Relaxed structures: P63mc MoN(11-20) on Fdd2 PdF4(100)

1 cell of MoN(11-20) on 2 of PdF4(100), with [0001] along [01-1]; the film is strained by −1.9% and −4.0% in the plane and +3.4% along its normal. The learned potential PET-MAD placed the film on the substrate, for up to three pairs of terminations. DFT then relaxed up to 6 Å on each side of the interface, with the rest of the substrate held and the rest of the film rigid, and the same atoms of each slab alone.

The interface (80 F, 40 Mo, 40 N and 20 Pd atoms), relaxed in r2SCAN+rVV10:
180
Lattice="5.4834 0 0 -0.2075 9.6143 0 0 0 51.84" pbc="T T F"
F 3.426 1.442 6.716
F 0.581 6.25 6.716
F 4.721 3.71 7.057
F 1.876 8.517 7.057
Pd 4.273 2.283 8.123
Pd 1.428 7.09 8.123
F 2.721 3.004 8.796
F -0.124 7.811 8.796
F 4.053 0.612 9.22
F 1.208 5.419 9.22
F 1.327 0.597 9.379
F 3.965 5.405 9.379
F 5.388 3.046 9.574
F 2.543 7.854 9.574
Pd 2.699 0.014 10.473
Pd 5.337 4.822 10.473
F 2.749 1.612 11.401
F -0.097 6.419 11.401
F 1.337 4.039 11.58
F 3.975 8.846 11.58
F 0.018 1.573 11.733
F 4.069 4.036 11.722
F 2.656 6.38 11.733
F 1.224 8.843 11.722
Pd 5.441 0.071 12.794
Pd 2.596 4.879 12.794
F 4.078 0.738 13.856
F 2.622 3.173 13.854
F 1.232 5.545 13.856
F 5.26 7.98 13.854
F 1.303 0.769 14.008
F 5.397 3.142 14.007
F 3.941 5.576 14.008
F 2.551 7.949 14.007
Pd 1.277 2.475 15.069
Pd 3.915 7.282 15.069
F 2.759 1.631 16.129
F 1.348 3.991 16.131
F -0.086 6.439 16.129
F 3.986 8.798 16.131
F 0.018 1.631 16.283
F 4.09 3.991 16.282
F 2.656 6.439 16.283
F 1.244 8.798 16.282
Pd 4.018 2.475 17.344
Pd 1.173 7.282 17.344
F 4.045 0.769 18.404
F 2.655 3.142 18.405
F 1.199 5.576 18.404
F 5.293 7.949 18.405
F 1.336 0.738 18.557
F 5.364 3.173 18.558
F 3.974 5.545 18.557
F 2.518 7.98 18.558
Pd 2.699 0.071 19.619
Pd 5.337 4.879 19.619
F 2.771 1.587 20.68
F 1.337 4.035 20.679
F -0.075 6.394 20.68
F 3.975 8.842 20.679
F 0.029 1.587 20.832
F 4.078 4.035 20.833
F 2.667 6.394 20.832
F 1.233 8.842 20.833
Pd 5.441 0.071 21.894
Pd 2.596 4.879 21.894
F 4.078 0.738 22.955
F 2.622 3.173 22.954
F 1.232 5.545 22.955
F 5.26 7.98 22.954
F 1.303 0.769 23.108
F 5.397 3.142 23.107
F 3.941 5.576 23.108
F 2.551 7.949 23.107
Pd 1.27 2.463 24.146
Pd 3.902 7.264 24.186
F 5.428 1.541 25.181
F 1.333 3.968 25.224
F 2.624 1.659 25.34
F 3.983 8.756 25.256
F 2.616 6.423 25.426
F 5.307 6.45 25.37
F 4.108 4.09 25.708
F 1.252 8.77 25.693
Pd 4.099 2.382 26.448
Pd 1.204 7.181 26.644
F 3.958 0.542 27.132
F 0.265 2.928 27.43
F 1.159 5.548 27.873
F 2.537 7.791 27.868
F -0.1 7.852 27.954
F 3.41 3.335 28.264
Pd 4.998 4.522 28.306
Pd 4.087 9.155 28.747
F 2.791 0.386 29.814
F 4.275 5.773 29.753
F 0.622 0.978 30.618
F 0.961 5.726 30.65
F 4.239 8.349 30.551
F 3.302 3.848 30.758
Mo 4.721 5.059 31.635
Mo 2.238 0.297 31.728
N 0.648 3.432 32.034
Mo 4.955 0.069 32.052
N 3.526 1.683 32.09
Mo 2.089 4.873 32.075
N 3.481 6.492 32.123
N 0.83 8.283 32.086
N 0.918 0.939 33.333
Mo 4.873 2.457 33.313
N 3.641 4.194 33.32
N 0.584 5.743 33.283
Mo 2.123 7.263 33.327
N 3.278 8.992 33.338
Mo 2.109 2.657 33.373
Mo 4.862 7.49 33.359
Mo 2.103 4.98 34.647
Mo 4.955 0.168 34.666
N 3.555 1.807 34.841
N 0.776 3.338 34.848
N 0.68 8.13 34.848
N 3.453 6.603 34.862
Mo 2.215 0.15 34.962
Mo 4.851 4.965 34.969
N 0.683 0.926 36.29
Mo 2.166 2.45 36.291
Mo 4.891 2.682 36.319
N 3.357 4.206 36.285
N 0.858 5.735 36.285
Mo 4.815 7.258 36.312
Mo 2.057 7.49 36.323
N 3.531 9.014 36.295
Mo 2.207 0.162 37.594
Mo 4.846 4.977 37.602
N 0.778 3.331 37.745
N 3.55 1.805 37.76
N 3.448 6.613 37.754
N 0.672 8.137 37.767
Mo 4.95 0.17 37.914
Mo 2.104 4.97 37.915
N 0.974 0.932 39.237
Mo 4.923 2.445 39.237
Mo 2.16 2.695 39.237
N 3.643 4.207 39.239
N 0.58 5.732 39.238
Mo 2.07 7.254 39.235
Mo 4.794 7.491 39.242
N 3.254 9.016 39.238
Mo 4.958 0.165 40.584
Mo 2.111 4.972 40.582
N 3.545 1.814 40.704
N 0.77 3.324 40.714
N 3.454 6.621 40.717
N 0.684 8.133 40.704
Mo 2.216 0.166 40.889
Mo 4.854 4.974 40.886
N 0.698 0.921 42.217
Mo 2.158 2.482 42.165
Mo 4.887 2.655 42.17
N 3.373 4.216 42.222
N 0.856 5.734 42.221
Mo 4.822 7.293 42.169
Mo 2.068 7.469 42.166
N 3.53 9.029 42.219
Mo 2.215 0.168 43.57
N 3.594 1.768 43.62
N 0.821 3.375 43.602
Mo 4.854 4.975 43.575
N 3.406 6.579 43.602
N 0.628 8.185 43.623
Mo 4.956 0.168 43.951
Mo 2.113 4.978 43.97
Mo 2.192 2.558 44.895
Mo 4.936 2.607 44.903
Mo 4.772 7.344 44.905
Mo 2.03 7.397 44.892
N 0.875 1.056 45.106
N 3.573 4.092 45.126
N 0.653 5.857 45.121
N 3.355 8.896 45.106

The strained slab of P63mc MoN(11-20) alone (40 Mo and 40 N atoms), relaxed in r2SCAN+rVV10:
80
Lattice="5.4834 0 0 -0.2075 9.6143 0 0 0 26.88" pbc="T T F"
N 3.377 6.41 6.82
N 0.567 8.03 6.844
N 3.463 1.513 6.939
N 0.693 3.295 6.933
Mo 4.769 5.096 6.971
Mo 1.945 9.389 6.956
Mo 4.884 0.072 7.066
Mo 2.03 4.748 7.091
Mo 4.891 2.328 8.147
Mo 2.141 2.485 8.234
Mo 2.028 7.246 8.192
N 0.959 0.779 8.293
N 3.642 4.031 8.286
Mo 4.774 7.206 8.307
N 0.713 5.606 8.391
N 3.369 8.828 8.387
Mo 4.964 0.111 9.657
N 0.705 3.145 9.747
Mo 2.115 4.698 9.682
N 3.562 1.674 9.759
N 3.374 6.429 9.771
N 0.652 8.005 9.765
Mo 2.208 0.01 9.931
Mo 4.834 4.825 9.915
Mo 2.164 2.358 11.186
N 0.869 5.574 11.239
Mo 4.809 7.105 11.213
N 3.541 8.872 11.237
N 0.716 0.787 11.277
Mo 4.898 2.485 11.295
N 3.384 4.053 11.28
Mo 2.057 7.343 11.26
Mo 2.207 0.01 12.548
Mo 4.846 4.825 12.556
N 3.549 1.654 12.714
N 0.777 3.18 12.699
N 3.447 6.462 12.708
N 0.671 7.986 12.722
Mo 4.949 0.018 12.868
Mo 2.103 4.818 12.869
N 0.973 0.78 14.191
Mo 4.922 2.293 14.191
Mo 2.159 2.543 14.191
N 3.643 4.056 14.193
N 0.579 5.58 14.193
Mo 2.07 7.102 14.19
Mo 4.793 7.339 14.196
N 3.253 8.865 14.193
Mo 4.957 0.014 15.539
Mo 2.11 4.821 15.537
N 3.544 1.663 15.658
N 0.769 3.173 15.668
N 3.453 6.469 15.671
N 0.683 7.982 15.659
Mo 2.216 0.015 15.844
Mo 4.853 4.823 15.84
Mo 2.157 2.33 17.119
Mo 4.886 2.504 17.124
Mo 4.821 7.141 17.123
Mo 2.067 7.317 17.121
N 0.697 0.77 17.171
N 3.372 4.065 17.176
N 0.855 5.582 17.176
N 3.529 8.878 17.173
Mo 2.214 0.017 18.525
Mo 4.853 4.823 18.529
N 3.593 1.617 18.575
N 0.82 3.223 18.556
N 3.405 6.427 18.556
N 0.627 8.033 18.577
Mo 4.955 0.016 18.906
Mo 2.113 4.827 18.924
Mo 2.191 2.407 19.849
Mo 2.029 7.245 19.847
Mo 4.936 2.455 19.857
Mo 4.771 7.192 19.86
N 0.874 0.904 20.06
N 3.572 3.94 20.081
N 0.652 5.705 20.075
N 3.354 8.745 20.061

The interface (80 F, 40 Mo, 40 N and 20 Pd atoms), relaxed in r2SCAN+rVV10:
180
Lattice="5.4834 0 0 -0.2075 9.6143 0 0 0 51.84" pbc="T T F"
F 3.426 1.442 6.732
F 0.581 6.25 6.732
F 4.721 3.71 7.074
F 1.876 8.517 7.074
Pd 4.273 2.283 8.139
Pd 1.428 7.09 8.139
F 2.721 3.004 8.812
F -0.124 7.811 8.812
F 4.053 0.612 9.236
F 1.208 5.419 9.236
F 1.327 0.597 9.395
F 3.965 5.405 9.395
F 5.388 3.046 9.59
F 2.543 7.854 9.59
Pd 2.699 0.014 10.489
Pd 5.337 4.822 10.489
F 2.749 1.612 11.417
F -0.097 6.419 11.417
F 1.337 4.039 11.597
F 3.975 8.846 11.597
F 0.018 1.573 11.749
F 4.069 4.036 11.738
F 2.656 6.38 11.749
F 1.224 8.843 11.738
Pd 5.441 0.071 12.81
Pd 2.596 4.879 12.81
F 4.078 0.738 13.872
F 2.622 3.173 13.871
F 1.232 5.545 13.872
F 5.26 7.98 13.871
F 1.303 0.769 14.024
F 5.397 3.142 14.023
F 3.941 5.576 14.024
F 2.551 7.949 14.023
Pd 1.277 2.475 15.085
Pd 3.915 7.282 15.085
F 2.759 1.631 16.146
F 1.348 3.991 16.147
F -0.086 6.439 16.146
F 3.986 8.798 16.147
F 0.018 1.631 16.299
F 4.09 3.991 16.298
F 2.656 6.439 16.299
F 1.244 8.798 16.298
Pd 4.018 2.475 17.36
Pd 1.173 7.282 17.36
F 4.045 0.769 18.421
F 2.655 3.142 18.422
F 1.199 5.576 18.421
F 5.293 7.949 18.422
F 1.336 0.738 18.573
F 5.364 3.173 18.574
F 3.974 5.545 18.573
F 2.518 7.98 18.574
Pd 2.699 0.071 19.635
Pd 5.337 4.879 19.635
F 2.771 1.587 20.697
F 1.337 4.035 20.695
F -0.075 6.394 20.697
F 3.975 8.842 20.695
F 0.029 1.587 20.848
F 4.078 4.035 20.849
F 2.667 6.394 20.848
F 1.233 8.842 20.849
Pd 5.441 0.071 21.91
Pd 2.596 4.879 21.91
F 4.078 0.738 22.972
F 2.622 3.173 22.97
F 1.232 5.545 22.972
F 5.26 7.98 22.97
F 1.303 0.769 23.124
F 5.397 3.142 23.123
F 3.941 5.576 23.124
F 2.551 7.949 23.123
Pd 1.221 2.465 24.227
Pd 3.923 7.277 24.162
F 2.585 6.415 25.244
F 3.91 8.814 25.188
F 1.039 8.875 25.288
F 2.597 1.597 25.387
F 1.231 3.937 25.433
F 5.316 6.504 25.42
F 5.385 1.682 25.525
F 3.972 3.961 25.503
Pd 1.324 7.423 26.402
Pd 3.841 2.472 26.608
F 2.859 8.281 27.333
Pd 0.837 4.516 27.723
F 1.959 6.065 27.71
F 2.413 3.262 27.784
F 5.115 3.036 27.949
F 0.311 8.463 27.894
Pd 2.031 0.089 28.131
F 3.72 1.062 28.055
F 4.878 5.645 28.135
F 0.954 1.404 29.271
F 4.752 2.53 30.497
F 2.483 5.549 30.458
F 5.241 6.993 30.506
F 2.579 0.518 30.697
Mo 0.868 1.604 31.207
Mo 1.106 6.177 31.849
N 2.35 2.82 31.86
N 5.132 4.689 31.877
Mo 3.837 6.331 31.857
N 2.399 7.785 31.907
N 5.261 9.587 31.875
Mo 3.857 1.426 31.995
Mo 1.09 3.886 32.959
Mo 3.826 8.611 33.038
N 5.386 2.199 33.21
N 2.516 5.396 33.198
N 5.212 7.041 33.199
N 2.65 0.578 33.345
Mo 3.878 3.768 33.289
Mo 1.088 8.635 33.351
Mo 3.969 1.521 34.646
Mo 3.865 6.139 34.639
Mo 1.111 6.293 34.593
N 2.411 3.037 34.672
N 5.383 4.56 34.656
N 2.598 7.84 34.679
N 5.053 9.381 34.699
Mo 1.229 1.296 34.792
Mo 3.91 3.813 35.96
Mo 1.088 8.607 35.987
N 2.51 5.467 36.132
N 5.237 6.941 36.143
N 2.65 0.637 36.177
N 5.298 2.182 36.169
Mo 1.181 3.801 36.301
Mo 3.831 8.587 36.303
Mo 3.983 1.286 37.627
Mo 1.223 1.522 37.62
N 2.714 3.045 37.623
N 5.133 4.569 37.624
Mo 1.134 6.081 37.621
Mo 3.854 6.332 37.622
N 2.32 7.844 37.622
N -0.168 9.375 37.623
Mo 1.19 3.807 38.942
Mo 3.827 8.607 38.95
N 2.619 0.638 39.093
N 5.331 2.164 39.108
N 2.518 5.446 39.115
N 5.225 6.97 39.102
Mo 3.931 3.8 39.262
Mo 1.085 8.614 39.263
Mo 3.946 1.508 40.54
Mo 1.141 6.32 40.547
N 2.451 3.042 40.551
N -0.069 4.57 40.572
N 2.589 7.852 40.553
N 5.045 9.377 40.57
Mo 1.218 1.325 40.671
Mo 3.899 6.133 40.669
Mo 3.916 3.809 41.923
Mo 1.093 8.616 41.913
N 2.692 0.628 42.081
N 5.266 2.127 42.093
Mo 1.182 3.731 42.088
N 2.448 5.431 42.079
N 5.287 6.942 42.107
Mo 3.834 8.545 42.097
Mo 1.235 1.406 43.505
N 2.651 2.994 43.47
N 5.261 4.572 43.47
Mo 3.866 6.205 43.508
N 2.393 7.799 43.459
N 5.195 9.38 43.488
Mo 3.984 1.373 43.769
Mo 1.119 6.178 43.793
Mo 1.201 3.747 44.734
Mo 3.804 8.547 44.745
Mo 3.939 3.811 44.818
Mo 1.068 8.596 44.807
N 2.6 0.486 44.973
N 5.347 2.263 44.997
N 2.563 5.291 44.989
N 5.176 7.071 45.017

The strained slab of P63mc MoN(11-20) alone (40 Mo and 40 N atoms), relaxed in r2SCAN+rVV10:
80
Lattice="5.4834 0 0 -0.2075 9.6143 0 0 0 26.88" pbc="T T F"
N 2.718 2.308 6.81
N 5.342 4.076 6.815
N 2.547 7.115 6.824
N -0.18 8.881 6.827
Mo 1.331 0.765 7.049
Mo 4.077 0.837 7.038
Mo 3.98 5.548 7.039
Mo 1.247 5.612 7.055
Mo 1.288 3.189 7.968
Mo 3.925 7.997 7.97
N -0.008 1.603 8.338
Mo 4.031 3.187 8.322
N 2.587 4.774 8.339
N 5.284 6.417 8.313
Mo 1.183 7.998 8.337
N 2.567 9.581 8.314
N 2.554 2.418 9.7
N 0.023 3.961 9.697
N 2.699 7.232 9.703
N 5.152 8.763 9.701
Mo 1.341 0.7 9.758
Mo 4.071 0.865 9.758
Mo 3.986 5.516 9.754
Mo 1.234 5.681 9.759
Mo 4.034 3.19 11.022
Mo 1.182 7.998 11.02
N 2.725 0.034 11.229
N 5.435 1.531 11.211
N 2.625 4.846 11.214
N 5.336 6.34 11.228
Mo 1.293 3.187 11.337
Mo 3.924 7.994 11.336
Mo 4.091 0.675 12.69
Mo 1.331 0.912 12.683
N 2.822 2.434 12.686
N 5.241 3.958 12.687
Mo 1.242 5.471 12.684
Mo 3.962 5.721 12.685
N 2.428 7.234 12.685
N -0.06 8.764 12.686
Mo 1.298 3.196 14.005
Mo 3.935 7.996 14.013
N 2.727 0.027 14.156
N 5.439 1.553 14.17
N 2.626 4.836 14.178
N 5.333 6.36 14.165
Mo 4.039 3.189 14.325
Mo 1.193 8.003 14.326
Mo 4.054 0.898 15.603
N 2.559 2.431 15.614
N 0.039 3.959 15.635
Mo 1.25 5.709 15.61
N 2.697 7.242 15.616
N 5.153 8.766 15.633
Mo 1.326 0.714 15.734
Mo 4.007 5.522 15.732
Mo 4.024 3.198 16.986
Mo 1.201 8.005 16.976
N 2.8 0.018 17.144
N 2.556 4.82 17.142
N 5.374 1.517 17.156
Mo 1.29 3.12 17.151
N -0.088 6.331 17.17
Mo 3.942 7.934 17.16
N 2.759 2.383 18.533
N 5.369 3.961 18.533
N 2.501 7.188 18.522
Mo 1.343 0.795 18.568
Mo 3.974 5.595 18.571
N -0.181 8.769 18.551
Mo 4.092 0.762 18.831
Mo 1.227 5.567 18.856
Mo 1.309 3.137 19.797
Mo 3.912 7.936 19.808
Mo 4.047 3.2 19.881
Mo 1.176 7.985 19.87
N 2.5 9.49 20.036
N -0.029 1.652 20.06
N 2.671 4.681 20.052
N 5.284 6.46 20.08

The interface (80 F, 40 Mo, 40 N and 20 Pd atoms), relaxed in r2SCAN+rVV10:
180
Lattice="5.4834 0 0 -0.2075 9.6143 0 0 0 53.76" pbc="T T F"
F 3.426 1.442 7.432
F 0.581 6.25 7.432
F 4.721 3.71 7.773
F 1.876 8.517 7.773
Pd 4.273 2.283 8.839
Pd 1.428 7.09 8.839
F 2.721 3.004 9.512
F -0.124 7.811 9.512
F 4.053 0.612 9.936
F 1.208 5.419 9.936
F 1.327 0.597 10.095
F 3.965 5.405 10.095
F 5.388 3.046 10.29
F 2.543 7.854 10.29
Pd 2.699 0.014 11.189
Pd 5.337 4.822 11.189
F 2.749 1.612 12.117
F -0.097 6.419 12.117
F 1.337 4.039 12.296
F 3.975 8.846 12.296
F 0.018 1.573 12.449
F 4.069 4.036 12.438
F 2.656 6.38 12.449
F 1.224 8.843 12.438
Pd 5.441 0.071 13.51
Pd 2.596 4.879 13.51
F 4.078 0.738 14.572
F 2.622 3.173 14.57
F 1.232 5.545 14.572
F 5.26 7.98 14.57
F 1.303 0.769 14.724
F 5.397 3.142 14.723
F 3.941 5.576 14.724
F 2.551 7.949 14.723
Pd 1.277 2.475 15.785
Pd 3.915 7.282 15.785
F 2.759 1.631 16.846
F 1.348 3.991 16.847
F -0.086 6.439 16.846
F 3.986 8.798 16.847
F 0.018 1.631 16.999
F 4.09 3.991 16.998
F 2.656 6.439 16.999
F 1.244 8.798 16.998
Pd 4.018 2.475 18.06
Pd 1.173 7.282 18.06
F 4.045 0.769 19.12
F 2.655 3.142 19.122
F 1.199 5.576 19.12
F 5.293 7.949 19.122
F 1.336 0.738 19.273
F 5.364 3.173 19.274
F 3.974 5.545 19.273
F 2.518 7.98 19.274
Pd 2.699 0.071 20.335
Pd 5.337 4.879 20.335
F 2.771 1.587 21.396
F 1.337 4.035 21.395
F -0.075 6.394 21.396
F 3.975 8.842 21.395
F 0.029 1.587 21.548
F 4.078 4.035 21.549
F 2.667 6.394 21.548
F 1.233 8.842 21.549
Pd 5.441 0.071 22.61
Pd 2.596 4.879 22.61
F 4.078 0.738 23.671
F 2.622 3.173 23.67
F 1.232 5.545 23.671
F 5.26 7.98 23.67
F 1.303 0.769 23.824
F 5.397 3.142 23.823
F 3.941 5.576 23.824
F 2.551 7.949 23.823
Pd 1.282 2.464 24.872
Pd 3.911 7.286 24.885
F 2.731 1.599 25.939
F -0.043 6.435 25.873
F 3.998 8.819 25.895
F 1.345 3.941 25.992
F 0.027 1.619 26.062
F 2.693 6.55 26.242
F 1.192 8.92 26.406
F 4.023 4.069 26.717
Pd 4.052 2.242 27.264
Pd 1.062 7.257 27.255
F 4.061 0.443 27.983
F 0.976 5.554 28.208
F 5.004 7.727 28.165
F 5.345 2.907 28.611
F 2.639 2.474 28.722
F 2.009 8.086 28.754
Pd 2.293 0.47 28.886
Pd 4.484 4.695 28.887
F 3.482 6.295 29.566
F 0.721 0.615 29.896
F 0.122 6.546 30.537
F 2.421 4.437 30.555
Mo 3.935 5.628 31.356
N 5.309 4.034 31.805
Mo 1.268 5.526 31.85
N 2.654 7.157 31.874
F 2.676 2.358 31.951
F -0.137 8.77 31.963
N 2.795 4.793 33.045
N 5.254 6.369 33.047
Mo 1.239 3.274 33.102
Mo 1.318 7.899 33.105
N 0.043 1.613 33.342
Mo 4.096 3.131 33.278
Mo 3.953 8.031 33.32
N 2.513 9.552 33.344
Mo 4.119 0.782 34.431
Mo 1.279 5.582 34.424
N 2.674 2.425 34.606
N -0.117 8.754 34.617
N -0.013 3.962 34.67
Mo 4.021 5.583 34.675
N 2.561 7.207 34.682
Mo 1.38 0.772 34.779
N 0.024 6.358 36.05
N 2.914 0.023 36.12
N 5.333 1.536 36.12
Mo 1.33 3.068 36.138
Mo 4.052 3.268 36.067
N 2.536 4.809 36.053
Mo 3.984 7.901 36.063
Mo 1.226 8.109 36.14
Mo 1.383 0.781 37.411
Mo 4.022 5.584 37.355
N 2.609 7.225 37.549
N 2.715 2.419 37.572
N -0.061 3.943 37.558
N -0.162 8.751 37.564
Mo 4.128 0.772 37.718
Mo 1.283 5.587 37.719
N 2.621 0.01 39.041
N 0.133 1.54 39.043
Mo 4.077 3.066 39.046
Mo 1.317 3.302 39.04
N 2.808 4.824 39.043
N 5.227 6.349 39.044
Mo 1.228 7.861 39.041
Mo 3.948 8.111 39.041
Mo 4.128 0.772 40.369
Mo 1.284 5.587 40.362
N 2.713 2.418 40.513
N -0.058 3.944 40.527
N 2.611 7.226 40.535
N -0.165 8.751 40.522
Mo 1.387 0.779 40.682
Mo 4.024 5.58 40.682
N 2.911 0.026 42.001
N 5.337 1.525 42.001
Mo 1.333 3.057 41.995
Mo 4.039 3.251 41.991
N 2.54 4.811 41.988
N 0.016 6.355 41.99
Mo 4 7.916 41.999
Mo 1.223 8.11 41.998
Mo 1.384 0.776 43.325
N -0.045 3.958 43.423
Mo 4.02 5.583 43.384
N 2.596 7.201 43.422
N 2.72 2.388 43.516
Mo 1.278 5.578 43.518
N -0.161 8.778 43.52
Mo 4.124 0.775 43.747
N 0.054 1.619 44.814
Mo 4.147 3.211 44.826
Mo 3.897 7.952 44.821
N 2.498 9.544 44.813
Mo 1.258 3.25 44.868
N 2.704 4.78 44.88
N 5.341 6.382 44.88
Mo 1.303 7.909 44.869
Mo 1.278 5.572 46.129
Mo 4.018 5.587 46.198
N -0.084 4.033 46.313
N 2.634 7.124 46.307

The strained slab of P63mc MoN(11-20) alone (40 Mo and 40 N atoms), relaxed in r2SCAN+rVV10:
80
Lattice="5.4834 0 0 -0.2075 9.6143 0 0 0 28" pbc="T T F"
N 2.544 7.183 6.729
N 5.308 4.034 6.79
Mo 1.17 5.489 6.837
Mo 3.941 5.85 6.785
Mo 1.256 3.286 8.06
N 2.766 4.745 8.064
N -0.106 6.424 8.131
N 0.074 1.593 8.232
Mo 4.08 3.09 8.236
Mo 1.272 7.974 8.203
Mo 3.914 7.961 8.168
N 2.549 9.569 8.27
Mo 4.105 0.852 9.379
Mo 1.294 5.545 9.426
N 2.649 2.432 9.575
N -0.027 3.96 9.63
Mo 4.016 5.581 9.63
N 2.599 7.2 9.633
N 5.277 8.787 9.556
Mo 1.369 0.77 9.726
Mo 4.057 3.237 11.014
N 2.548 4.802 11.044
N 0.02 6.345 11.026
Mo 1.212 8.096 11.018
N 2.904 0.011 11.057
N 5.341 1.527 11.066
Mo 1.324 3.075 11.096
Mo 3.984 7.876 11.067
Mo 4.021 5.582 12.337
Mo 1.381 0.759 12.351
N 2.708 2.412 12.527
N -0.068 3.936 12.513
N 2.602 7.218 12.504
N -0.169 8.743 12.519
Mo 4.121 0.765 12.673
Mo 1.276 5.579 12.674
N 2.614 0.003 13.996
N 0.127 1.533 13.998
Mo 4.07 3.058 14.001
Mo 1.31 3.295 13.995
N 2.801 4.817 13.998
N 5.22 6.341 13.998
Mo 1.221 7.854 13.996
Mo 3.941 8.104 13.996
Mo 4.121 0.765 15.324
Mo 1.277 5.58 15.316
N 2.706 2.41 15.467
N -0.065 3.936 15.482
N 2.605 7.219 15.49
N -0.172 8.743 15.476
Mo 1.38 0.772 15.637
Mo 4.017 5.572 15.636
Mo 1.326 3.05 16.949
Mo 4.032 3.243 16.945
N 2.533 4.803 16.942
N 0.009 6.348 16.945
N 2.904 0.019 16.956
N 5.33 1.517 16.956
Mo 3.994 7.909 16.954
Mo 1.216 8.103 16.952
Mo 1.377 0.768 18.28
Mo 4.013 5.576 18.338
N -0.052 3.95 18.377
N 2.589 7.194 18.377
N 2.713 2.38 18.471
Mo 1.271 5.571 18.473
N -0.168 8.771 18.474
Mo 4.117 0.768 18.701
N 0.047 1.611 19.769
Mo 1.251 3.242 19.823
Mo 4.14 3.204 19.78
N 2.697 4.773 19.834
N 5.334 6.374 19.835
Mo 1.296 7.901 19.824
Mo 3.89 7.945 19.776
N 2.491 9.536 19.768
Mo 1.271 5.565 21.084
Mo 4.011 5.58 21.153
N 5.393 4.026 21.268
N 2.627 7.117 21.262
